Relaxed crystal structures

Rb2S (Fm-3m), relaxed in r2SCAN:
{"group": "Fm-3m", "cell": {"a": 7.77}, "sites": [["Rb", "8c", 0.25, 0.25, 0.25], ["S", "4a", 0, 0, 0]]}

Rb2O (Fm-3m), relaxed in r2SCAN:
{"group": "Fm-3m", "cell": {"a": 6.748}, "sites": [["Rb", "8c", 0.25, 0.25, 0.25], ["O", "4a", 0, 0, 0]]}

Rb3Bi (Fm-3m), relaxed in r2SCAN:
{"group": "Fm-3m", "cell": {"a": 8.999}, "sites": [["Rb", "8c", 0.25, 0.25, 0.25], ["Rb", "4b", 0.5, 0.5, 0.5], ["Bi", "4a", 0, 0, 0]]}

Rb2Pt (Fm-3m), relaxed in r2SCAN:
{"group": "Fm-3m", "cell": {"a": 7.858}, "sites": [["Rb", "8c", 0.25, 0.25, 0.25], ["Pt", "4a", 0, 0, 0]]}

Rb2HgTe (Fm-3m), relaxed in r2SCAN:
{"group": "Fm-3m", "cell": {"a": 8.621}, "sites": [["Rb", "8c", 0.25, 0.25, 0.25], ["Hg", "4b", 0.5, 0.5, 0.5], ["Te", "4a", 0, 0, 0]]}

RbF (Fm-3m), relaxed in r2SCAN:
{"group": "Fm-3m", "cell": {"a": 5.636}, "sites": [["Rb", "4a", 0, 0, 0], ["F", "4b", 0.5, 0.5, 0.5]]}

Rb2AgAu (Fm-3m), relaxed in r2SCAN:
{"group": "Fm-3m", "cell": {"a": 8.319}, "sites": [["Rb", "8c", 0.25, 0.25, 0.25], ["Ag", "4b", 0.5, 0.5, 0.5], ["Au", "4a", 0, 0, 0]]}

Rb2PtHg (Fm-3m), relaxed in r2SCAN:
{"group": "Fm-3m", "cell": {"a": 8.098}, "sites": [["Rb", "8c", 0.25, 0.25, 0.25], ["Hg", "4b", 0.5, 0.5, 0.5], ["Pt", "4a", 0, 0, 0]]}

Rb2AuI (Fm-3m), relaxed in r2SCAN:
{"group": "Fm-3m", "cell": {"a": 8.571}, "sites": [["Rb", "8c", 0.25, 0.25, 0.25], ["I", "4b", 0.5, 0.5, 0.5], ["Au", "4a", 0, 0, 0]]}

RbAu (Pm-3m), relaxed in r2SCAN:
{"group": "Pm-3m", "cell": {"a": 4.097}, "sites": [["Rb", "1b", 0.5, 0.5, 0.5], ["Au", "1a", 0, 0, 0]]}

Rb2Te (Fm-3m), relaxed in r2SCAN:
{"group": "Fm-3m", "cell": {"a": 8.553}, "sites": [["Rb", "8c", 0.25, 0.25, 0.25], ["Te", "4a", 0, 0, 0]]}

Rb6AuO2I (Fm-3m), relaxed in r2SCAN:
{"group": "Fm-3m", "cell": {"a": 11.086}, "sites": [["Rb", "24d", 0, 0.25, 0.25], ["O", "8c", 0.25, 0.25, 0.25], ["I", "4b", 0.5, 0.5, 0.5], ["Au", "4a", 0, 0, 0]]}
